Relaxed crystal structures

Ce3Ti2N6 (I4/mmm), relaxed in r2SCAN:
{"group": "I4/mmm", "cell": {"a": 3.921, "c": 19.418}, "sites": [["Ce", "2a", 0, 0, 0], ["Ce", "4e", 0, 0, 0.1803], ["Ti", "4e", 0, 0, 0.4005], ["N", "4e", 0, 0, 0.3021], ["N", "8g", 0, 0.5, 0.0787]]}

Zr3Nb2N6 (C2/m), relaxed in r2SCAN:
{"group": "C2/m", "cell": {"a": 5.5, "b": 9.52, "c": 5.385, "beta": 109.7}, "sites": [["Nb", "4g", 0, 0.1654, 0], ["Zr", "2c", 0, 0, 0.5], ["Zr", "4h", 0, 0.6587, 0.5], ["N", "4i", 0.24, 0, 0.2391], ["N", "8j", 0.2563, 0.3276, 0.2526]]}

Zr2Nb3N6 (Cm), relaxed in r2SCAN:
{"group": "Cm", "cell": {"a": 5.29, "b": 9.131, "c": 5.729, "beta": 108.23}, "sites": [["Zr", "4b", 0.007, 0.3332, 0.02], ["Nb", "2a", 0.8468, 0, 0.517], ["Nb", "4b", 0.8253, 0.3378, 0.4923], ["N", "2a", 0.4334, 0, 0.2619], ["N", "4b", 0.4137, 0.3313, 0.259], ["N", "2a", 0.558, 0, 0.7441], ["N", "4b", 0.5873, 0.3211, 0.7405]]}

Hf2Zr3N6 (C2/m), relaxed in r2SCAN:
{"group": "C2/m", "cell": {"a": 5.57, "b": 9.609, "c": 5.527, "beta": 109.41}, "sites": [["Hf", "4g", 0, 0.1676, 0], ["Zr", "2c", 0, 0, 0.5], ["Zr", "4h", 0, 0.6595, 0.5], ["N", "4i", 0.2324, 0, 0.2512], ["N", "8j", 0.2625, 0.3239, 0.2562]]}

Sc3Nb2N6 (C2/m), relaxed in r2SCAN:
{"group": "C2/m", "cell": {"a": 5.428, "b": 9.357, "c": 5.375, "beta": 109.71}, "sites": [["Nb", "4g", 0, 0.1682, 0], ["Sc", "2c", 0, 0, 0.5], ["Sc", "4h", 0, 0.6589, 0.5], ["N", "4i", 0.2263, 0, 0.2479], ["N", "8j", 0.2621, 0.3215, 0.2445]]}

Th3Ti2N6 (I4/mmm), relaxed in r2SCAN:
{"group": "I4/mmm", "cell": {"a": 3.962, "c": 19.482}, "sites": [["Th", "2a", 0, 0, 0], ["Th", "4e", 0, 0, 0.1799], ["Ti", "4e", 0, 0, 0.4025], ["N", "4e", 0, 0, 0.2997], ["N", "8g", 0, 0.5, 0.0855]]}

Hf3Zr2N6 (C2/m), relaxed in r2SCAN:
{"group": "C2/m", "cell": {"a": 5.563, "b": 9.569, "c": 5.514, "beta": 109.4}, "sites": [["Hf", "4g", 0, 0.1676, 0], ["Hf", "2c", 0, 0, 0.5], ["Zr", "4h", 0, 0.6592, 0.5], ["N", "4i", 0.2296, 0, 0.2531], ["N", "8j", 0.2636, 0.3262, 0.2571]]}
